Relaxed structures from a DFT study of these cases:
- the reaction [C2H3O2]* + Mo(CO)6 → [C2H3O2]Mo(CO)5* + CO at a full inhibitor layer of acetic acid (bound by AcOH + NH2* → C2H3O2* + NH3; 4.3 per nm²), less one molecule per cell, on amorphous Si3N4 with 4.3 NH2 and 4.3 NH per nm²
- the reaction Mo(CO)6 → MoC6O6(NH2)* (in which the surface's Si-N bond parts, with what it took from the surface in brackets) at a full inhibitor layer of acetic acid (bound by AcOH + NH2* → C2H3O2* + NH3; 4.3 per nm²), less one molecule per cell, on amorphous Si3N4 with 4.3 NH2 and 4.3 NH per nm²
- the reaction Mo(CO)6 → Mo(CO)5* + CO at a full inhibitor layer of acetic acid (bound by AcOH + NH2* → C2H3O2* + NH3; 4.3 per nm²), less one molecule per cell, on amorphous Si3N4 with 4.3 NH2 and 4.3 NH per nm²
- Mo(CO)6 adsorbed on a full inhibitor layer of acetic acid (bound by AcOH + NH2* → C2H3O2* + NH3; 4.3 per nm²), less one molecule per cell, on amorphous Si3N4 with 4.3 NH2 and 4.3 NH per nm²
- Mo(CO)6 adsorbed on a full inhibitor layer of acetic acid (bound by AcOH + NH2* → C2H3O2* + NH3; 4.3 per nm²) on amorphous Si3N4 with 4.3 NH2 and 4.3 NH per nm²
- the reaction Mo(CO)6 → Mo(CO)5* + CO at a full inhibitor layer of acetic acid (bound by AcOH + NH2* → C2H3O2* + NH3; 4.3 per nm²) on amorphous Si3N4 with 4.3 NH2 and 4.3 NH per nm²
- the reaction Mo(CO)6 → MoC6O6(NH2)* (in which the surface's Si-N bond parts, with what it took from the surface in brackets) at a full inhibitor layer of acetic acid (bound by AcOH + NH2* → C2H3O2* + NH3; 4.3 per nm²) on amorphous Si3N4 with 4.3 NH2 and 4.3 NH per nm²
- the reaction [C2H3O2]* + Mo(CO)6 → [C2H3O2]Mo(CO)5* + CO at a full inhibitor layer of acetic acid (bound by AcOH + NH2* → C2H3O2* + NH3; 4.3 per nm²) on amorphous Si3N4 with 4.3 NH2 and 4.3 NH per nm²

They can include metastable forms and reference structures, such as a clean host or a free molecule. Learned potentials proposed many of the starting structures, and made any amorphous part.

A slab (C8H32N42O8Si31), relaxed in r2SCAN+rVV10 with the first 39 atoms held:
121
Lattice="10.7284 0 0 0.5929 10.8538 0 0 0 25" pbc="T T F"
H 2.188 4.547 6
H 5.754 2.33 6.18
H 10.494 4.261 6.169
H 3.997 7.335 6.398
H 6.981 8.052 6.418
H 3.483 2.948 6.589
H 6.258 10.457 6.727
H 5.228 4.859 6.786
Si 1.007 4.577 6.898
H 1.956 8.568 7.009
H 10.335 1.802 7.179
N 3.734 6.919 7.282
Si 5.192 1.868 7.478
N 3.711 2.662 7.536
N 8.811 6.255 7.483
H 2.967 10.382 7.474
N 5.474 0.144 7.553
H 8.732 0.884 7.606
H 11.187 8.916 7.608
N 0.959 6.191 7.706
Si 7.428 7.49 7.714
N 8.138 0.096 7.828
Si 4.791 5.75 7.882
Si 2.231 7.385 7.867
N 10.335 8.554 8.019
N 1.193 3.546 8.275
Si 10.277 6.88 8.401
N 3.258 10.443 8.433
Si 10.619 2.415 8.501
N 6.178 6.616 8.522
Si 6.697 0.455 8.707
N 6.376 2.136 8.839
Si 2.889 3.427 8.774
Si 9.291 9.658 8.783
Si 8.696 4.95 8.914
N 7.897 8.588 8.904
N 9.094 3.269 8.985
N 3.942 4.813 9.137
N 2.371 7.853 9.543
Si 2.26 0.795 9.616
N 0.54 1.139 9.562
Si 3.484 9.261 9.635
Si 7.492 3.035 9.837
N 9.796 5.963 9.787
N 7.27 4.743 9.881
N 3.079 2.266 9.998
N 4.979 8.634 10.023
Si 6.638 8.918 10.035
Si 6.421 6.197 10.212
N 7.104 10.53 10.341
N 9.643 10.517 10.314
Si 3.934 5.09 10.83
N 3.417 10.56 10.81
Si 10.518 0.27 10.898
Si 1.967 7.07 11.105
N 7.052 7.582 11.078
N 5.013 6.29 11.241
N 2.308 5.342 11.284
Si 10.041 5.74 11.444
N 7.755 2.485 11.467
Si 8.424 10.318 11.511
Si 3.667 2.453 11.615
N 4.657 3.797 11.638
Si 4.699 7.941 11.637
N 0.961 9.687 11.613
N 11.111 7.054 11.743
N 10.526 4.102 11.805
N 3.033 7.997 12.146
N 4.743 1.262 12.196
N 10.482 1.364 12.267
Si 9.401 2.763 12.331
Si 1.439 4.231 12.32
Si 4.376 10.707 12.259
Si 10.643 8.568 12.426
N 8.962 8.849 12.368
Si 6.451 1.731 12.506
N 8.718 5.997 12.504
Si 7.945 7.488 12.494
N 2.226 2.702 12.573
H 4.905 4.103 12.576
N 5.264 9.279 12.604
Si 2.135 9.365 12.845
N 7.354 0.351 12.872
Si 1.27 1.389 13.19
N 2.932 10.841 13.316
H 8.791 5.522 13.398
H 5.681 9.182 13.518
O 6.223 2.777 13.813
H 7.993 10.781 13.785
N 8.947 3.032 13.94
O 1.316 4.924 13.87
O 6.999 7.572 13.883
N 0.864 8.796 13.872
H 8.187 3.649 14.169
O 3.51 5.176 14.282
C 2.35 5.293 14.63
H 0.964 8.116 14.609
O 0.713 1.796 14.697
H 9.637 2.977 14.675
C 5.974 2.271 15.042
C 6.992 6.811 14.999
O 5.815 1.087 15.237
H 3.278 2.518 15.15
O 7.813 5.955 15.228
H 4.917 6.915 15.359
H 2.978 0.925 15.798
C 1.297 2.244 15.832
H 5.212 4.104 15.794
H 0.958 6.322 15.903
C 5.843 7.164 15.887
C 2.762 1.982 15.952
C 1.92 5.816 15.966
C 5.929 3.334 16.089
H 5.84 8.236 16.087
H 6.904 3.82 16.157
H 2.686 6.462 16.389
O 0.625 2.818 16.649
H 1.768 4.96 16.63
H 5.899 6.605 16.817
H 3.126 2.316 16.919
H 5.662 2.9 17.048

A slab (C8H32N42O8Si31), relaxed in r2SCAN+rVV10 with the first 39 atoms held:
121
Lattice="10.7284 0 0 0.5929 10.8538 0 0 0 25" pbc="T T F"
H 2.188 4.547 6
H 5.754 2.33 6.18
H 10.494 4.261 6.169
H 3.997 7.335 6.398
H 6.981 8.052 6.418
H 3.483 2.948 6.589
H 6.258 10.457 6.727
H 5.228 4.859 6.786
Si 1.007 4.577 6.898
H 1.956 8.568 7.009
H 10.335 1.802 7.179
N 3.734 6.919 7.282
Si 5.192 1.868 7.478
N 3.711 2.662 7.536
N 8.811 6.255 7.483
H 2.967 10.382 7.474
N 5.474 0.144 7.553
H 8.732 0.884 7.606
H 11.187 8.916 7.608
N 0.959 6.191 7.706
Si 7.428 7.49 7.714
N 8.138 0.096 7.828
Si 4.791 5.75 7.882
Si 2.231 7.385 7.867
N 10.335 8.554 8.019
N 1.193 3.546 8.275
Si 10.277 6.88 8.401
N 3.258 10.443 8.433
Si 10.619 2.415 8.501
N 6.178 6.616 8.522
Si 6.697 0.455 8.707
N 6.376 2.136 8.839
Si 2.889 3.427 8.774
Si 9.291 9.658 8.783
Si 8.696 4.95 8.914
N 7.897 8.588 8.904
N 9.094 3.269 8.985
N 3.942 4.813 9.137
N 2.371 7.853 9.543
Si 2.259 0.797 9.614
N 0.538 1.14 9.565
Si 3.479 9.263 9.638
Si 7.494 3.033 9.833
N 9.803 5.958 9.784
N 7.271 4.741 9.884
N 3.086 2.263 9.991
N 4.976 8.645 10.031
Si 6.637 8.918 10.036
Si 6.42 6.199 10.213
N 7.106 10.53 10.344
N 9.645 10.513 10.317
Si 3.931 5.092 10.828
N 3.406 10.563 10.812
Si 10.522 0.265 10.903
Si 1.958 7.076 11.107
N 7.042 7.587 11.08
N 5.007 6.292 11.233
N 2.299 5.345 11.274
Si 10.028 5.751 11.449
N 7.765 2.46 11.455
Si 8.428 10.321 11.514
Si 3.666 2.452 11.611
N 4.656 3.797 11.635
Si 4.696 7.941 11.64
N 0.951 9.682 11.629
N 11.101 7.058 11.748
N 10.521 4.112 11.812
N 3.027 7.998 12.149
N 4.74 1.255 12.187
N 10.48 1.365 12.271
Si 9.415 2.776 12.298
Si 1.442 4.229 12.305
Si 4.366 10.706 12.262
Si 10.628 8.566 12.445
N 8.946 8.846 12.38
Si 6.443 1.724 12.486
N 2.214 2.698 12.544
N 8.706 6 12.496
Si 7.925 7.483 12.506
H 4.901 4.105 12.573
N 5.267 9.281 12.612
N 7.396 0.382 12.89
Si 2.126 9.36 12.858
Si 1.28 1.393 13.193
H 8.584 5.309 13.235
N 2.927 10.837 13.321
H 5.537 9.146 13.577
H 7.836 10.702 13.734
O 6.247 2.764 13.797
N 9.008 3.3 13.883
O 1.33 4.898 13.872
O 6.928 7.499 13.861
N 0.854 8.792 13.887
O 3.529 5.268 14.161
H 9.816 3.619 14.403
H 8.453 2.693 14.467
C 2.391 5.308 14.577
H 0.927 8.11 14.627
O 0.74 1.755 14.737
C 5.87 2.275 15.005
C 7.263 7.089 15.108
O 5.75 1.091 15.218
O 8.387 6.789 15.423
H 5.282 6.456 15.551
O 2.668 2.455 15.673
H 4.87 4.014 15.654
C 1.501 2.167 15.769
C 2.027 5.806 15.945
C 5.678 3.368 16.002
H 0.96 5.997 16.042
C 6.064 7.07 16.004
H 6.584 3.976 16.051
H 5.669 8.084 16.098
H 2.604 6.702 16.172
H 2.32 5.036 16.663
H 10.619 2.969 16.908
C 0.698 2.244 17.034
H 5.432 2.949 16.973
H 6.334 6.691 16.986
H 0.23 1.28 17.23
H 1.333 2.536 17.865

A slab (C14H32MoN42O14Si31), relaxed in r2SCAN+rVV10 with the first 39 atoms held:
134
Lattice="10.7284 0 0 0.5929 10.8538 0 0 0 27.5" pbc="T T F"
H 2.188 4.547 6
H 5.754 2.33 6.18
H 10.494 4.261 6.169
H 3.997 7.335 6.398
H 6.981 8.052 6.417
H 3.483 2.948 6.589
H 6.258 10.457 6.727
H 5.228 4.859 6.786
Si 1.007 4.577 6.898
H 1.956 8.568 7.009
H 10.335 1.802 7.178
N 3.734 6.919 7.282
Si 5.192 1.868 7.478
N 3.711 2.662 7.536
N 8.811 6.255 7.483
H 2.967 10.382 7.474
N 5.474 0.144 7.553
H 8.732 0.884 7.605
H 11.187 8.916 7.608
N 0.959 6.191 7.706
Si 7.428 7.49 7.714
N 8.138 0.096 7.828
Si 4.791 5.75 7.882
Si 2.231 7.385 7.867
N 10.335 8.554 8.019
N 1.193 3.546 8.275
Si 10.277 6.88 8.401
N 3.258 10.443 8.433
Si 10.619 2.415 8.501
N 6.178 6.616 8.522
Si 6.697 0.455 8.707
N 6.376 2.136 8.839
Si 2.889 3.427 8.774
Si 9.291 9.658 8.783
Si 8.696 4.95 8.914
N 7.897 8.588 8.904
N 9.094 3.269 8.985
N 3.942 4.813 9.137
N 2.371 7.853 9.543
Si 2.251 0.792 9.619
N 0.532 1.143 9.581
Si 3.477 9.264 9.637
Si 7.486 3.033 9.845
N 9.799 5.964 9.788
N 7.275 4.744 9.892
N 3.094 2.249 9.973
N 4.972 8.644 10.024
Si 6.633 8.919 10.031
Si 6.422 6.202 10.214
N 7.113 10.526 10.337
N 9.657 10.497 10.321
Si 3.946 5.082 10.83
N 3.376 10.551 10.825
Si 10.509 0.285 10.93
Si 1.972 7.058 11.092
N 7.038 7.594 11.084
N 2.309 5.337 11.249
N 5.011 6.293 11.24
N 7.746 2.461 11.47
Si 10.03 5.749 11.454
Si 8.43 10.299 11.507
Si 3.681 2.445 11.584
N 4.686 3.78 11.612
Si 4.704 7.945 11.638
N 0.39 7.053 11.739
N 0.914 9.711 11.72
N 10.534 4.115 11.804
N 3.022 7.991 12.146
N 4.734 1.24 12.159
N 10.463 1.387 12.297
Si 9.395 2.803 12.313
Si 1.456 4.224 12.287
Si 4.345 10.709 12.279
Si 10.62 8.536 12.443
N 8.953 8.829 12.386
Si 6.434 1.688 12.502
N 2.221 2.688 12.496
N 8.737 6.022 12.532
Si 7.917 7.477 12.52
H 4.913 4.079 12.56
N 5.232 9.285 12.617
N 7.383 0.338 12.872
Si 2.136 9.347 12.866
Si 1.279 1.423 13.195
H 8.552 5.283 13.219
N 2.895 10.836 13.34
H 5.682 9.209 13.518
H 7.859 10.678 13.733
N 8.943 3.395 13.835
O 6.231 2.617 13.889
O 1.428 4.879 13.86
O 6.965 7.634 13.875
N 0.9 8.601 13.946
O 3.664 5.102 13.988
H 1.15 7.653 14.223
H 8.098 3.115 14.304
H 9.689 3.584 14.49
C 2.577 5.127 14.521
O 0.787 1.896 14.72
C 6.495 6.73 14.78
O 6.928 5.613 14.863
O 5.527 0.802 15.025
C 5.772 1.984 15.017
H 4.498 7.352 14.968
O 2.819 2.429 15.521
C 9.424 0.227 15.633
C 5.391 7.314 15.599
O 8.713 1.128 15.673
C 1.637 2.287 15.703
H 5.218 3.842 15.87
H 5.632 8.329 15.913
C 2.371 5.482 15.953
H 2.566 6.55 16.077
C 5.688 2.909 16.177
Mo 11.008 9.366 16.159
H 1.362 5.271 16.29
C 9.163 8.555 16.268
C 2.227 10.032 16.379
H 6.704 3.156 16.496
H 5.193 6.681 16.459
O 8.132 8.127 16.546
H 3.1 4.947 16.559
O 9.425 5.23 16.649
O 3.297 10.317 16.663
H 10.737 3.065 16.851
H 5.147 2.43 16.987
C 0.929 2.505 17.002
C 8.529 5.14 17.327
C 0.789 7.796 17.326
H 0.642 1.535 17.413
H 1.583 3.011 17.707
C 10.636 10.119 17.918
O 0.926 7.038 18.181
O 10.417 10.589 18.95

A slab (C13H32MoN42O13Si31), relaxed in r2SCAN+rVV10 with the first 39 atoms held:
132
Lattice="10.7284 0 0 0.5929 10.8538 0 0 0 27.5" pbc="T T F"
H 2.188 4.547 6
H 5.754 2.33 6.18
H 10.494 4.261 6.169
H 3.997 7.335 6.398
H 6.981 8.052 6.417
H 3.483 2.948 6.589
H 6.258 10.457 6.727
H 5.228 4.859 6.786
Si 1.007 4.577 6.898
H 1.956 8.568 7.009
H 10.335 1.802 7.178
N 3.734 6.919 7.282
Si 5.192 1.868 7.478
N 3.711 2.662 7.536
N 8.811 6.255 7.483
H 2.967 10.382 7.474
N 5.474 0.144 7.553
H 8.732 0.884 7.605
H 11.187 8.916 7.608
N 0.959 6.191 7.706
Si 7.428 7.49 7.714
N 8.138 0.096 7.828
Si 4.791 5.75 7.882
Si 2.231 7.385 7.867
N 10.335 8.554 8.019
N 1.193 3.546 8.275
Si 10.277 6.88 8.401
N 3.258 10.443 8.433
Si 10.619 2.415 8.501
N 6.178 6.616 8.522
Si 6.697 0.455 8.707
N 6.376 2.136 8.839
Si 2.889 3.427 8.774
Si 9.291 9.658 8.783
Si 8.696 4.95 8.914
N 7.897 8.588 8.904
N 9.094 3.269 8.985
N 3.942 4.813 9.137
N 2.371 7.853 9.543
Si 2.251 0.792 9.619
N 0.532 1.142 9.579
Si 3.476 9.264 9.637
Si 7.485 3.033 9.844
N 9.8 5.964 9.788
N 7.276 4.745 9.894
N 3.091 2.252 9.976
N 4.973 8.646 10.024
Si 6.632 8.921 10.03
Si 6.422 6.203 10.215
N 7.114 10.527 10.335
N 9.658 10.496 10.319
Si 3.945 5.082 10.83
N 3.375 10.551 10.826
Si 10.509 0.285 10.928
Si 1.974 7.058 11.091
N 7.031 7.598 11.091
N 2.306 5.336 11.248
N 5.009 6.293 11.236
N 7.743 2.459 11.468
Si 10.032 5.751 11.454
Si 8.432 10.297 11.505
Si 3.677 2.448 11.589
N 4.682 3.783 11.618
Si 4.708 7.945 11.638
N 0.392 7.055 11.739
N 0.916 9.714 11.722
N 10.53 4.114 11.802
N 3.025 7.993 12.141
N 4.731 1.24 12.154
N 10.459 1.387 12.291
Si 9.39 2.801 12.31
Si 1.451 4.225 12.286
Si 4.345 10.71 12.281
Si 10.627 8.536 12.446
N 8.96 8.83 12.384
Si 6.429 1.685 12.497
N 2.218 2.691 12.505
N 8.744 6.028 12.535
Si 7.921 7.482 12.523
H 4.919 4.087 12.563
N 5.228 9.284 12.624
N 7.372 0.331 12.867
Si 2.143 9.349 12.864
Si 1.271 1.424 13.195
H 8.527 5.277 13.197
N 2.894 10.842 13.342
H 5.704 9.218 13.512
H 7.859 10.677 13.732
N 8.929 3.384 13.834
O 6.225 2.607 13.886
O 1.409 4.892 13.854
O 7 7.652 13.902
N 0.918 8.597 13.947
O 3.642 5.156 13.986
H 1.174 7.648 14.211
H 8.07 3.117 14.286
H 9.669 3.55 14.499
C 2.551 5.186 14.508
O 6.731 5.53 14.611
O 0.741 1.897 14.708
C 6.472 6.695 14.722
O 5.468 0.81 15.016
C 5.736 1.987 15.007
H 4.639 7.623 15.19
C 9.304 0.096 15.598
O 8.599 1.002 15.626
O 2.707 2.555 15.579
C 1.523 2.383 15.703
C 5.542 7.305 15.72
H 5.143 3.837 15.842
C 2.334 5.596 15.924
H 2.67 6.626 16.041
C 5.642 2.922 16.159
H 1.294 5.518 16.227
C 9.438 8.065 16.203
H 5.987 8.192 16.171
Mo 11.023 9.33 16.166
O 8.63 7.271 16.398
C 2.132 10.227 16.399
H 6.654 3.201 16.463
H 5.275 6.575 16.477
H 2.96 4.977 16.568
H 10.616 3.328 16.707
O 3.175 10.591 16.697
C 0.726 2.667 16.937
H 5.118 2.44 16.978
H 0.293 1.736 17.309
C 1.106 7.97 17.412
H 1.358 3.109 17.701
C 10.459 10.051 17.89
O 1.454 7.329 18.303
O 10.119 10.509 18.893

A slab (C14H32MoN42O14Si31), relaxed in r2SCAN+rVV10 with the first 39 atoms held:
134
Lattice="10.7284 0 0 0.5929 10.8538 0 0 0 27.5" pbc="T T F"
H 2.188 4.547 6
H 5.754 2.33 6.18
H 10.494 4.261 6.169
H 3.997 7.335 6.398
H 6.981 8.052 6.417
H 3.483 2.948 6.589
H 6.258 10.457 6.727
H 5.228 4.859 6.786
Si 1.007 4.577 6.898
H 1.956 8.568 7.009
H 10.335 1.802 7.178
N 3.734 6.919 7.282
Si 5.192 1.868 7.478
N 3.711 2.662 7.536
N 8.811 6.255 7.483
H 2.967 10.382 7.474
N 5.474 0.144 7.553
H 8.732 0.884 7.605
H 11.187 8.916 7.608
N 0.959 6.191 7.706
Si 7.428 7.49 7.714
N 8.138 0.096 7.828
Si 4.791 5.75 7.882
Si 2.231 7.385 7.867
N 10.335 8.554 8.019
N 1.193 3.546 8.275
Si 10.277 6.88 8.401
N 3.258 10.443 8.433
Si 10.619 2.415 8.501
N 6.178 6.616 8.522
Si 6.697 0.455 8.707
N 6.376 2.136 8.839
Si 2.889 3.427 8.774
Si 9.291 9.658 8.783
Si 8.696 4.95 8.914
N 7.897 8.588 8.904
N 9.094 3.269 8.985
N 3.942 4.813 9.137
N 2.371 7.853 9.543
Si 2.239 0.797 9.616
N 0.526 1.12 9.59
Si 3.469 9.263 9.629
Si 7.49 3.036 9.84
N 9.798 5.976 9.792
N 7.269 4.744 9.881
N 3.071 2.265 9.996
N 4.974 8.674 10
Si 6.631 8.923 10.016
Si 6.396 6.188 10.205
N 9.719 10.444 10.337
N 7.135 10.53 10.318
Si 3.914 5.099 10.827
N 3.341 10.542 10.821
Si 10.54 0.251 10.999
Si 1.972 7.096 11.117
N 6.957 7.592 11.088
N 4.977 6.304 11.208
N 2.293 5.372 11.274
N 7.766 2.478 11.464
Si 10.035 5.76 11.458
Si 8.436 10.291 11.481
Si 3.682 2.483 11.602
N 4.669 3.825 11.636
Si 4.742 7.957 11.615
N 10.54 4.128 11.797
N 0.391 7.079 11.768
N 0.868 9.708 12.04
N 4.78 1.274 12.09
N 3.049 8.032 12.123
Si 4.397 10.75 12.222
N 10.507 1.421 12.275
Si 9.417 2.814 12.321
Si 1.445 4.27 12.33
N 8.871 8.805 12.268
Si 6.469 1.695 12.476
N 8.715 6.02 12.504
Si 7.867 7.462 12.504
Si 10.505 8.487 12.51
N 2.253 2.753 12.571
H 4.907 4.144 12.576
N 5.243 9.312 12.601
N 7.401 0.335 12.845
Si 2.289 9.396 12.943
Si 1.306 1.452 13.199
H 8.57 5.306 13.222
N 2.418 0.095 13.292
H 5.763 9.269 13.466
H 7.96 10.711 13.733
O 6.259 2.594 13.882
N 8.958 3.329 13.868
O 1.314 4.928 13.883
O 6.984 7.637 13.907
H 8.032 3.164 14.226
O 3.525 5.183 14.159
O 10.536 8.274 14.183
O 6.548 5.486 14.41
H 9.647 3.313 14.609
C 2.402 5.228 14.618
N 1.873 8.945 14.62
O 0.704 1.787 14.696
C 6.397 6.652 14.654
O 5.458 0.818 15.01
C 5.842 1.965 15.016
C 0.665 8.66 15.121
H 3.135 2.831 15.247
H 4.553 7.416 15.288
H 2.514 9.309 15.315
C 5.536 7.224 15.73
O 8.462 0.625 15.832
H 3.043 1.2 15.869
C 1.191 2.26 15.876
C 2.674 2.215 16.024
H 5.442 3.794 16.015
C 2.064 5.602 16.017
H 1.497 6.535 16.005
H 5.941 8.16 16.112
C 5.95 2.848 16.211
C 9.629 10.595 16.285
H 7.003 3.092 16.372
H 1.412 4.856 16.473
H 5.413 6.498 16.529
H 2.966 5.731 16.608
O 8.476 6.783 16.599
O 0.414 2.679 16.69
C 9.215 7.641 16.787
H 2.957 2.571 17.01
H 5.555 2.342 17.086
Mo 10.638 9.054 17.175
C 1.513 10.218 17.609
O 2.466 10.793 17.9
C 0.908 7.625 18.239
O 1.464 6.87 18.899
C 9.717 9.619 18.887
O 9.161 9.968 19.827

A slab (C8H32N42O8Si31), relaxed in r2SCAN+rVV10 with the first 39 atoms held:
121
Lattice="10.7284 0 0 0.5929 10.8538 0 0 0 25" pbc="T T F"
H 2.188 4.547 6
H 5.754 2.33 6.18
H 10.494 4.261 6.169
H 3.997 7.335 6.398
H 6.981 8.052 6.418
H 3.483 2.948 6.589
H 6.258 10.457 6.727
H 5.228 4.859 6.786
Si 1.007 4.577 6.898
H 1.956 8.568 7.009
H 10.335 1.802 7.179
N 3.734 6.919 7.282
Si 5.192 1.868 7.478
N 3.711 2.662 7.536
N 8.811 6.255 7.483
H 2.967 10.382 7.474
N 5.474 0.144 7.553
H 8.732 0.884 7.606
H 11.187 8.916 7.608
N 0.959 6.191 7.706
Si 7.428 7.49 7.714
N 8.138 0.096 7.828
Si 4.791 5.75 7.882
Si 2.231 7.385 7.867
N 10.335 8.554 8.019
N 1.193 3.546 8.275
Si 10.277 6.88 8.401
N 3.258 10.443 8.433
Si 10.619 2.415 8.501
N 6.178 6.616 8.522
Si 6.697 0.455 8.707
N 6.376 2.136 8.839
Si 2.889 3.427 8.774
Si 9.291 9.658 8.783
Si 8.696 4.95 8.914
N 7.897 8.588 8.904
N 9.094 3.269 8.985
N 3.942 4.813 9.137
N 2.371 7.853 9.543
Si 2.259 0.796 9.614
N 0.538 1.14 9.564
Si 3.48 9.262 9.638
Si 7.492 3.033 9.835
N 9.8 5.96 9.784
N 7.271 4.741 9.885
N 3.084 2.263 9.991
N 4.978 8.644 10.029
Si 6.637 8.919 10.036
Si 6.421 6.199 10.214
N 7.106 10.531 10.343
N 9.646 10.513 10.316
Si 3.933 5.091 10.829
N 3.404 10.562 10.813
Si 10.521 0.268 10.903
Si 1.963 7.073 11.106
N 7.041 7.588 11.084
N 5.009 6.291 11.236
N 2.302 5.343 11.274
Si 10.03 5.75 11.447
N 7.76 2.46 11.458
Si 8.429 10.319 11.513
Si 3.666 2.451 11.61
N 4.657 3.795 11.637
Si 4.702 7.942 11.639
N 0.952 9.686 11.631
N 11.106 7.057 11.744
N 10.524 4.109 11.802
N 3.031 7.997 12.147
N 4.74 1.255 12.184
N 10.477 1.369 12.27
Si 9.411 2.781 12.299
Si 1.441 4.226 12.302
Si 4.365 10.706 12.263
Si 10.633 8.564 12.44
N 8.951 8.845 12.377
Si 6.442 1.718 12.488
N 2.215 2.698 12.545
N 8.715 6.003 12.501
Si 7.932 7.482 12.509
H 4.9 4.102 12.576
N 5.266 9.283 12.611
N 7.394 0.375 12.889
Si 2.13 9.359 12.856
Si 1.277 1.393 13.191
H 8.615 5.325 13.257
N 2.926 10.838 13.321
H 5.573 9.158 13.565
H 7.841 10.696 13.734
O 6.245 2.743 13.815
N 8.998 3.323 13.868
O 1.319 4.89 13.871
O 6.949 7.537 13.87
N 0.861 8.78 13.886
O 3.514 5.267 14.167
H 8.315 2.835 14.422
H 9.785 3.604 14.436
C 2.375 5.289 14.585
H 0.958 8.075 14.602
O 0.73 1.746 14.735
C 5.818 2.237 15.002
C 7.095 6.931 15.074
O 5.668 1.052 15.184
O 8.086 6.33 15.402
H 5.014 6.68 15.38
H 4.883 4.023 15.633
O 2.65 2.435 15.693
C 1.489 2.121 15.781
C 5.866 7.114 15.91
C 5.619 3.314 16.016
C 2.006 5.743 15.966
H 0.957 6.026 16.035
H 5.67 8.18 16.042
H 6.557 3.86 16.152
H 2.655 6.562 16.274
H 2.187 4.904 16.643
H 10.543 2.747 16.949
H 5.994 6.636 16.877
H 5.276 2.883 16.951
C 0.696 2.111 17.054
H 0.333 1.099 17.24
H 1.31 2.448 17.885

A slab (C14H32MoN42O14Si31), relaxed in r2SCAN+rVV10 with the first 39 atoms held:
134
Lattice="10.7284 0 0 0.5929 10.8538 0 0 0 27.5" pbc="T T F"
H 2.188 4.547 6
H 5.754 2.33 6.18
H 10.494 4.261 6.169
H 3.997 7.335 6.398
H 6.981 8.052 6.417
H 3.483 2.948 6.589
H 6.258 10.457 6.727
H 5.228 4.859 6.786
Si 1.007 4.577 6.898
H 1.956 8.568 7.009
H 10.335 1.802 7.178
N 3.734 6.919 7.282
Si 5.192 1.868 7.478
N 3.711 2.662 7.536
N 8.811 6.255 7.483
H 2.967 10.382 7.474
N 5.474 0.144 7.553
H 8.732 0.884 7.605
H 11.187 8.916 7.608
N 0.959 6.191 7.706
Si 7.428 7.49 7.714
N 8.138 0.096 7.828
Si 4.791 5.75 7.882
Si 2.231 7.385 7.867
N 10.335 8.554 8.019
N 1.193 3.546 8.275
Si 10.277 6.88 8.401
N 3.258 10.443 8.433
Si 10.619 2.415 8.501
N 6.178 6.616 8.522
Si 6.697 0.455 8.707
N 6.376 2.136 8.839
Si 2.889 3.427 8.774
Si 9.291 9.658 8.783
Si 8.696 4.95 8.914
N 7.897 8.588 8.904
N 9.094 3.269 8.985
N 3.942 4.813 9.137
N 2.371 7.853 9.543
Si 2.26 0.796 9.613
N 0.539 1.137 9.561
Si 3.481 9.262 9.637
Si 7.497 3.032 9.828
N 9.802 5.958 9.785
N 7.27 4.739 9.884
N 3.085 2.262 9.991
N 4.978 8.645 10.033
Si 6.639 8.917 10.039
Si 6.42 6.198 10.215
N 7.106 10.531 10.349
N 9.646 10.512 10.32
Si 3.923 5.096 10.827
N 3.412 10.563 10.808
Si 10.528 0.257 10.901
Si 1.953 7.079 11.11
N 7.046 7.585 11.08
N 5.006 6.292 11.236
N 2.292 5.346 11.276
N 7.772 2.447 11.442
Si 10.023 5.751 11.45
Si 8.428 10.33 11.52
Si 3.658 2.455 11.612
N 4.65 3.797 11.626
Si 4.693 7.941 11.641
N 0.954 9.673 11.626
N 10.511 4.112 11.821
N 11.095 7.059 11.753
N 4.739 1.26 12.197
N 3.027 7.997 12.152
N 10.489 1.356 12.267
Si 9.424 2.764 12.305
Si 1.435 4.231 12.313
Si 4.366 10.703 12.259
N 8.937 8.856 12.389
Si 6.442 1.734 12.458
N 2.21 2.701 12.546
N 8.699 6.001 12.492
Si 7.921 7.486 12.512
Si 10.624 8.57 12.451
H 4.901 4.111 12.56
N 5.272 9.279 12.615
N 7.392 0.4 12.903
Si 2.126 9.36 12.865
Si 1.283 1.389 13.199
H 8.623 5.383 13.296
N 2.934 10.836 13.312
H 5.518 9.13 13.586
O 6.237 2.854 13.72
H 7.814 10.695 13.728
N 9.019 3.21 13.909
O 1.308 4.888 13.881
O 6.947 7.512 13.883
N 0.849 8.805 13.889
O 3.503 5.254 14.152
H 9.783 3.656 14.403
H 8.632 2.491 14.504
C 2.371 5.272 14.595
O 0.764 1.729 14.749
H 0.913 8.177 14.675
C 5.933 2.507 14.956
C 7.071 6.785 15.023
O 5.835 1.318 15.259
O 8.025 6.088 15.263
H 4.984 6.664 15.378
H 5.008 4.306 15.489
O 2.747 2.301 15.652
C 1.573 2.045 15.785
C 5.788 3.649 15.881
H 6.725 4.213 15.878
C 5.888 6.967 15.913
C 2.031 5.71 15.986
H 0.959 5.822 16.133
O 8.539 9.068 16.096
H 2.552 6.642 16.214
H 5.791 8.023 16.161
O 3.606 9.586 16.277
C 7.689 9.772 16.414
C 4.593 10.11 16.536
H 2.409 4.951 16.676
H 6.006 6.392 16.827
H 5.537 3.319 16.883
H 10.689 2.713 17.006
C 0.823 2.047 17.078
Mo 5.704 0.194 17.2
H 0.433 1.045 17.265
H 1.468 2.356 17.895
C 9.063 4.917 17.86
C 7.283 1.206 17.994
C 4.472 1.46 18.224
O 8.064 5.11 18.344
O 8.166 1.764 18.47
C 6.269 9.886 18.781
O 3.821 2.123 18.896
O 6.251 9.187 19.698
